Relaxed surfaces of Mo3Ga2C (P4132)

Miller indices refer to the conventional cell with roughly a = 6.9 Å. A slab's termination, or an adsorbate's site, needn't be the most stable one. Unless it was free, the lattice is the bulk crystal's, which may come from another functional.

A (110) slab (8 C, 16 Ga and 24 Mo atoms), relaxed in r2SCAN with the first 20 atoms held:
48
Lattice="6.8431 0 0 0 9.6776 0 0 0 23.5064" pbc="T T F"
Mo 4.277 8.468 9.792
Mo 3.746 1.585 10.168
Mo 4.808 5.673 10.168
Ga 6.387 0.645 10.544
C 4.277 3.629 10.544
Ga 2.167 6.613 10.544
Ga 1.255 2.419 11.189
Ga 0.456 4.839 11.189
Mo 6.519 7.634 11.378
Mo 2.035 9.302 11.378
Mo 5.457 2.795 12.129
Mo 3.097 4.463 12.129
Ga 4.676 0 12.318
Ga 3.878 7.258 12.318
Ga 2.965 1.774 12.963
Ga 5.589 5.484 12.963
C 0.855 8.468 12.963
Mo 0.324 0.834 13.339
Mo 1.387 6.424 13.339
Mo 0.855 3.629 13.714
Ga 3.829 2.301 7.449
Ga 4.725 4.957 7.449
Mo 5.219 7.553 7.534
Mo 3.335 9.383 7.534
Ga 5.873 0.56 7.782
Ga 2.681 6.698 7.782
C 0.855 3.629 8.298
Mo 1.347 1.682 8.736
Mo 0.364 5.576 8.736
Mo 0.855 8.468 8.878
Mo 5.861 3.128 9.156
Mo 2.693 4.13 9.156
C 5.998 7.265 9.351
C 2.556 9.671 9.351
C 5.978 2.426 14.156
C 2.576 4.832 14.156
Mo 6.115 7.967 14.35
Mo 2.439 8.969 14.35
Mo 4.277 3.629 14.628
Mo 4.769 0.737 14.771
Mo 3.785 6.521 14.771
C 4.277 8.468 15.209
Ga 2.452 1.859 15.724
Ga 6.102 5.399 15.724
Mo 6.757 2.714 15.973
Mo 1.797 4.544 15.973
Ga 0.407 0.118 16.057
Ga 1.304 7.14 16.057

A (110) slab with C added as an adsorbate (9 C, 16 Ga and 24 Mo atoms), relaxed in r2SCAN with the first 24 atoms held:
49
Lattice="6.8431 0 0 0 9.6776 0 0 0 23.5064" pbc="T T F"
Ga 3.829 2.301 6.199
Ga 4.725 4.957 6.199
Mo 5.219 7.553 6.284
Mo 3.335 9.383 6.284
Ga 5.873 0.56 6.532
Ga 2.681 6.698 6.532
C 0.855 3.629 7.048
Mo 1.347 1.682 7.486
Mo 0.364 5.576 7.486
Mo 0.855 8.468 7.628
Mo 5.861 3.128 7.906
Mo 2.693 4.13 7.906
C 5.998 7.265 8.101
C 2.556 9.671 8.101
Mo 4.277 8.468 8.542
Mo 3.746 1.585 8.918
Mo 4.808 5.673 8.918
Ga 6.387 0.645 9.294
C 4.277 3.629 9.294
Ga 2.167 6.613 9.294
Ga 1.255 2.419 9.939
Ga 0.456 4.839 9.939
Mo 6.519 7.634 10.128
Mo 2.035 9.302 10.128
Mo 3.088 4.347 10.841
Mo 5.484 2.901 10.853
Ga 4.65 0.012 11.034
Ga 3.936 7.173 11.056
Ga 2.903 1.745 11.784
C 0.844 8.479 11.787
Ga 5.717 5.453 11.963
Mo 1.428 6.481 12.025
Mo 0.26 0.778 12.06
Mo 0.917 3.549 12.396
C 5.924 2.455 12.837
C 2.542 4.885 12.807
Mo 5.885 7.974 12.916
Mo 2.679 8.945 12.874
Mo 4.174 3.605 13.439
Mo 4.81 0.74 13.683
Mo 3.764 6.572 13.817
C 4.271 8.511 14.221
Ga 2.361 1.788 14.416
Mo 6.742 2.637 14.626
Mo 1.923 4.727 14.713
Ga 1.143 7.235 14.659
Ga 0.408 0.01 14.767
Ga 5.99 5.242 14.861
C 3.934 4.892 15.072

A (110) slab with C added as an adsorbate (9 C, 16 Ga and 24 Mo atoms), relaxed in r2SCAN with the first 24 atoms held:
49
Lattice="6.8431 0 0 0 9.6776 0 0 0 23.5064" pbc="T T F"
Ga 3.829 2.301 6.199
Ga 4.725 4.957 6.199
Mo 5.219 7.553 6.284
Mo 3.335 9.383 6.284
Ga 5.873 0.56 6.532
Ga 2.681 6.698 6.532
C 0.855 3.629 7.048
Mo 1.347 1.682 7.486
Mo 0.364 5.576 7.486
Mo 0.855 8.468 7.628
Mo 5.861 3.128 7.906
Mo 2.693 4.13 7.906
C 5.998 7.265 8.101
C 2.556 9.671 8.101
Mo 4.277 8.468 8.542
Mo 3.746 1.585 8.918
Mo 4.808 5.673 8.918
Ga 6.387 0.645 9.294
C 4.277 3.629 9.294
Ga 2.167 6.613 9.294
Ga 1.255 2.419 9.939
Ga 0.456 4.839 9.939
Mo 6.519 7.634 10.128
Mo 2.035 9.302 10.128
Mo 3.082 4.319 10.834
Mo 5.424 2.825 10.922
Ga 4.632 0.05 11.033
Ga 3.912 7.246 11.048
Ga 5.681 5.552 11.831
C 0.811 8.499 11.81
Ga 2.875 1.781 11.912
Mo 1.458 6.502 12.016
Mo 0.369 0.842 12.061
Mo 0.888 3.76 12.361
C 2.687 4.932 12.83
C 6.09 2.528 12.897
Mo 2.597 8.919 12.933
Mo 5.818 8.069 13.019
Mo 4.313 3.694 13.391
Mo 4.879 0.897 13.532
Mo 3.768 6.623 13.721
C 4.106 8.603 14.487
Mo 1.802 4.518 14.627
Ga 6.089 5.358 14.569
Ga 0.576 0.092 14.704
Mo 0.068 2.656 14.705
Ga 1.192 7.168 14.683
C 3.472 0.073 14.867
Ga 2.768 1.977 14.992

A (110) slab with O added as an adsorbate (8 C, 16 Ga, 24 Mo and 1 O atoms), relaxed in r2SCAN with the first 24 atoms held:
49
Lattice="6.8431 0 0 0 9.6776 0 0 0 23.5064" pbc="T T F"
Ga 3.829 2.301 6.199
Ga 4.725 4.957 6.199
Mo 5.219 7.553 6.284
Mo 3.335 9.383 6.284
Ga 5.873 0.56 6.532
Ga 2.681 6.698 6.532
C 0.855 3.629 7.048
Mo 1.347 1.682 7.486
Mo 0.364 5.576 7.486
Mo 0.855 8.468 7.628
Mo 5.861 3.128 7.906
Mo 2.693 4.13 7.906
C 5.998 7.265 8.101
C 2.556 9.671 8.101
Mo 4.277 8.468 8.542
Mo 3.746 1.585 8.918
Mo 4.808 5.673 8.918
Ga 6.387 0.645 9.294
C 4.277 3.629 9.294
Ga 2.167 6.613 9.294
Ga 1.255 2.419 9.939
Ga 0.456 4.839 9.939
Mo 6.519 7.634 10.128
Mo 2.035 9.302 10.128
Mo 5.486 2.92 10.861
Mo 3.074 4.346 10.87
Ga 4.662 0.03 11.025
Ga 3.893 7.222 11.025
Ga 2.918 1.756 11.734
Ga 5.639 5.502 11.736
C 0.857 8.463 11.828
Mo 0.271 0.788 12.068
Mo 1.439 6.462 12.074
Mo 0.852 3.623 12.428
Mo 2.719 8.916 12.849
C 5.951 2.394 12.856
C 2.596 4.844 12.872
Mo 5.838 8.016 12.852
Mo 4.288 3.623 13.4
Mo 4.811 0.723 13.718
Mo 3.74 6.527 13.714
Ga 2.378 1.697 14.236
Ga 6.176 5.559 14.238
C 4.277 8.463 14.225
Mo 6.789 2.558 14.759
Mo 1.767 4.711 14.764
Ga 1.304 7.297 14.802
Ga 0.405 9.641 14.799
O 0.855 3.626 16.074

A (110) slab with O added as an adsorbate (8 C, 16 Ga, 24 Mo and 1 O atoms), relaxed in r2SCAN with the first 24 atoms held:
49
Lattice="6.8431 0 0 0 9.6776 0 0 0 23.5064" pbc="T T F"
Ga 3.829 2.301 6.199
Ga 4.725 4.957 6.199
Mo 5.219 7.553 6.284
Mo 3.335 9.383 6.284
Ga 5.873 0.56 6.532
Ga 2.681 6.698 6.532
C 0.855 3.629 7.048
Mo 1.347 1.682 7.486
Mo 0.364 5.576 7.486
Mo 0.855 8.468 7.628
Mo 5.861 3.128 7.906
Mo 2.693 4.13 7.906
C 5.998 7.265 8.101
C 2.556 9.671 8.101
Mo 4.277 8.468 8.542
Mo 3.746 1.585 8.918
Mo 4.808 5.673 8.918
Ga 6.387 0.645 9.294
C 4.277 3.629 9.294
Ga 2.167 6.613 9.294
Ga 1.255 2.419 9.939
Ga 0.456 4.839 9.939
Mo 6.519 7.634 10.128
Mo 2.035 9.302 10.128
Mo 3.076 4.312 10.837
Mo 5.44 2.861 10.88
Ga 4.648 0.035 11.025
Ga 3.887 7.238 11.073
C 0.847 8.514 11.722
Ga 2.887 1.759 11.807
Ga 5.623 5.512 11.758
Mo 0.308 0.858 12.111
Mo 1.428 6.492 12.063
Mo 0.841 3.633 12.337
C 2.57 4.858 12.792
C 5.933 2.475 12.899
Mo 6.03 8.012 12.99
Mo 2.495 9.023 13.051
Mo 4.757 0.763 13.527
Mo 4.24 3.656 13.457
Mo 3.808 6.547 13.714
C 4.253 8.482 14.069
Ga 6.304 5.485 14.285
Ga 2.412 1.85 14.483
Mo 6.784 2.768 14.664
Mo 1.9 4.664 14.654
Ga 0.391 0.141 14.801
Ga 1.284 7.289 14.774
O 3.851 4.979 15.075

A (110) slab with O added as an adsorbate (8 C, 16 Ga, 24 Mo and 1 O atoms), relaxed in r2SCAN with the first 24 atoms held:
49
Lattice="6.8431 0 0 0 9.6776 0 0 0 23.5064" pbc="T T F"
Ga 3.829 2.301 6.199
Ga 4.725 4.957 6.199
Mo 5.219 7.553 6.284
Mo 3.335 9.383 6.284
Ga 5.873 0.56 6.532
Ga 2.681 6.698 6.532
C 0.855 3.629 7.048
Mo 1.347 1.682 7.486
Mo 0.364 5.576 7.486
Mo 0.855 8.468 7.628
Mo 5.861 3.128 7.906
Mo 2.693 4.13 7.906
C 5.998 7.265 8.101
C 2.556 9.671 8.101
Mo 4.277 8.468 8.542
Mo 3.746 1.585 8.918
Mo 4.808 5.673 8.918
Ga 6.387 0.645 9.294
C 4.277 3.629 9.294
Ga 2.167 6.613 9.294
Ga 1.255 2.419 9.939
Ga 0.456 4.839 9.939
Mo 6.519 7.634 10.128
Mo 2.035 9.302 10.128
Mo 3.104 4.445 10.846
Mo 5.457 2.881 10.905
Ga 4.635 0.035 11.001
Ga 3.937 7.223 11.015
Ga 2.855 1.704 11.817
C 0.825 8.48 11.758
Ga 5.726 5.509 11.882
Mo 0.229 0.78 12.039
Mo 1.43 6.481 11.993
Mo 0.982 3.604 12.417
C 6.005 2.516 12.888
C 2.585 4.926 12.862
Mo 2.443 8.948 13.098
Mo 6.185 7.905 13.223
Mo 4.163 3.598 13.314
Mo 4.823 0.755 13.497
Mo 3.791 6.539 13.536
C 4.307 8.502 13.873
Ga 2.458 1.849 14.51
Mo 6.686 2.646 14.725
Mo 1.746 4.45 14.683
Ga 0.443 0.12 14.789
Ga 5.746 5.44 14.771
Ga 1.368 7.111 14.761
O 0.004 4.343 15.835

A (110) slab with O added as an adsorbate (8 C, 16 Ga, 24 Mo and 1 O atoms), relaxed in r2SCAN with the first 24 atoms held:
49
Lattice="6.8431 0 0 0 9.6776 0 0 0 23.5064" pbc="T T F"
Ga 3.829 2.301 6.199
Ga 4.725 4.957 6.199
Mo 5.219 7.553 6.284
Mo 3.335 9.383 6.284
Ga 5.873 0.56 6.532
Ga 2.681 6.698 6.532
C 0.855 3.629 7.048
Mo 1.347 1.682 7.486
Mo 0.364 5.576 7.486
Mo 0.855 8.468 7.628
Mo 5.861 3.128 7.906
Mo 2.693 4.13 7.906
C 5.998 7.265 8.101
C 2.556 9.671 8.101
Mo 4.277 8.468 8.542
Mo 3.746 1.585 8.918
Mo 4.808 5.673 8.918
Ga 6.387 0.645 9.294
C 4.277 3.629 9.294
Ga 2.167 6.613 9.294
Ga 1.255 2.419 9.939
Ga 0.456 4.839 9.939
Mo 6.519 7.634 10.128
Mo 2.035 9.302 10.128
Mo 5.469 2.868 10.879
Mo 3.155 4.434 10.909
Ga 4.626 0.039 11.01
Ga 3.933 7.225 11.009
C 0.835 8.483 11.735
Ga 2.852 1.729 11.818
Ga 5.707 5.484 11.828
Mo 1.437 6.459 11.967
Mo 0.225 0.791 12.067
Mo 0.914 3.562 12.446
C 5.897 2.491 12.894
C 2.475 4.868 12.9
Mo 6.141 7.89 13.126
Mo 2.463 8.919 13.086
Mo 4.1 3.621 13.396
Mo 4.777 0.709 13.516
Mo 3.762 6.461 13.501
C 4.311 8.431 13.912
Ga 2.442 1.77 14.474
Ga 6.136 5.335 14.482
Mo 6.806 2.726 14.644
Ga 1.316 7.067 14.714
Ga 0.407 0.103 14.765
Mo 1.987 4.481 15.138
O 2.38 4.247 16.762

A (110) slab (8 C, 16 Ga and 24 Mo atoms), relaxed in r2SCAN with the first 24 atoms held:
48
Lattice="6.8431 0 0 0 9.6776 0 0 0 23.5064" pbc="T T F"
Ga 3.829 2.301 6.199
Ga 4.725 4.957 6.199
Mo 5.219 7.553 6.284
Mo 3.335 9.383 6.284
Ga 5.873 0.56 6.532
Ga 2.681 6.698 6.532
C 0.855 3.629 7.048
Mo 1.347 1.682 7.486
Mo 0.364 5.576 7.486
Mo 0.855 8.468 7.628
Mo 5.861 3.128 7.906
Mo 2.693 4.13 7.906
C 5.998 7.265 8.101
C 2.556 9.671 8.101
Mo 4.277 8.468 8.542
Mo 3.746 1.585 8.918
Mo 4.808 5.673 8.918
Ga 6.387 0.645 9.294
C 4.277 3.629 9.294
Ga 2.167 6.613 9.294
Ga 1.255 2.419 9.939
Ga 0.456 4.839 9.939
Mo 6.519 7.634 10.128
Mo 2.035 9.302 10.128
Mo 5.43 2.861 10.885
Mo 3.123 4.395 10.885
Ga 4.64 0.034 11.012
Ga 3.915 7.222 11.013
Ga 2.859 1.723 11.832
Ga 5.696 5.533 11.834
C 0.856 8.468 11.752
Mo 0.277 0.801 12.064
Mo 1.435 6.457 12.063
Mo 0.854 3.629 12.32
C 5.985 2.446 12.879
C 2.569 4.81 12.879
Mo 6.135 7.96 13.149
Mo 2.418 8.973 13.151
Mo 4.277 3.628 13.401
Mo 4.772 0.735 13.5
Mo 3.782 6.519 13.501
C 4.276 8.466 13.922
Ga 2.493 1.871 14.568
Ga 6.06 5.382 14.571
Mo 6.768 2.737 14.679
Mo 1.786 4.517 14.679
Ga 0.419 0.158 14.8
Ga 1.291 7.097 14.799
